Relaxed crystal structures

LaCu3Fe4O12 (Im-3), relaxed in PBE:
{"group": "Im-3", "cell": {"a": 7.333}, "sites": [["La", "2a", 0, 0, 0], ["Cu", "6b", 0, 0.5, 0.5], ["Fe", "8c", 0.25, 0.25, 0.25], ["O", "24g", 0, 0.1802, 0.3048]]}

LaCu3Mn4O12 (Im-3), relaxed in PBE:
{"group": "Im-3", "cell": {"a": 7.347}, "sites": [["La", "2a", 0, 0, 0], ["Cu", "6b", 0, 0.5, 0.5], ["Mn", "8c", 0.25, 0.25, 0.25], ["O", "24g", 0, 0.1811, 0.3021]]}

La2NiMnO6 (R-3), relaxed in PBE:
{"group": "R-3", "cell": {"a": 5.551, "c": 13.238}, "sites": [["La", "6c", 0, 0, 0.25], ["Ni", "3a", 0, 0, 0], ["Mn", "3b", 0, 0, 0.5], ["O", "18f", 0.1089, 0.3448, 0.0847]]}

La2MnRhO6 (P21/c), relaxed in PBE:
{"group": "P2_1/n", "cell": {"a": 5.569, "b": 5.699, "c": 7.843, "beta": 89.73}, "sites": [["La", "4e", 0.9891, 0.0505, 0.2498], ["Mn", "2b", 0.5, 0, 0], ["Rh", "2c", 0, 0.5, 0], ["O", "4e", 0.0841, 0.4794, 0.2582], ["O", "4e", 0.6998, 0.2848, 0.0451], ["O", "4e", 0.2132, 0.2014, 0.9571]]}

LiLa2FeO6 (R-3), relaxed in PBE:
{"group": "R-3", "cell": {"a": 5.507, "c": 13.135}, "sites": [["La", "6c", 0, 0, 0.2499], ["Li", "3a", 0, 0, 0], ["Fe", "3b", 0, 0, 0.5], ["O", "18f", 0.1194, 0.3532, 0.086]]}

LaCu4Mn3O12 (R-3), relaxed in PBE:
{"group": "R-3", "cell": {"a": 10.43, "c": 6.325}, "sites": [["La", "3a", 0, 0, 0], ["Cu", "9e", 0.5, 0, 0], ["Cu", "3b", 0, 0, 0.5], ["Mn", "9d", 0.5, 0, 0.5], ["O", "18f", 0.171, 0.1506, 0.3149], ["O", "18f", 0.0414, 0.2604, 0.0856]]}

LaCrO4 (I41/amd), relaxed in PBE:
{"group": "I4_1/amd", "origin": 2, "cell": {"a": 7.504, "c": 6.518}, "sites": [["La", "4a", 0, 0.75, 0.125], ["Cr", "4b", 0, 0.25, 0.375], ["O", "16h", 0, 0.4252, 0.2077]]}

La2MnVO6 (P21/c), relaxed in PBE:
{"group": "P2_1/n", "cell": {"a": 5.595, "b": 5.665, "c": 7.876, "beta": 89.76}, "sites": [["La", "4e", 0.9912, 0.0476, 0.2493], ["Mn", "2b", 0.5, 0, 0], ["V", "2c", 0, 0.5, 0], ["O", "4e", 0.0846, 0.4827, 0.2427], ["O", "4e", 0.7167, 0.3024, 0.0423], ["O", "4e", 0.1995, 0.2163, 0.953]]}

La2MnPdO6 (P21/c), relaxed in PBE:
{"group": "P2_1/n", "cell": {"a": 5.573, "b": 6.093, "c": 7.59, "beta": 88.83}, "sites": [["La", "4e", 0.9802, 0.0744, 0.2503], ["Mn", "2b", 0.5, 0, 0], ["Pd", "2c", 0, 0.5, 0], ["O", "4e", 0.1003, 0.4663, 0.2556], ["O", "4e", 0.6733, 0.2796, 0.0504], ["O", "4e", 0.2174, 0.1621, 0.9553]]}
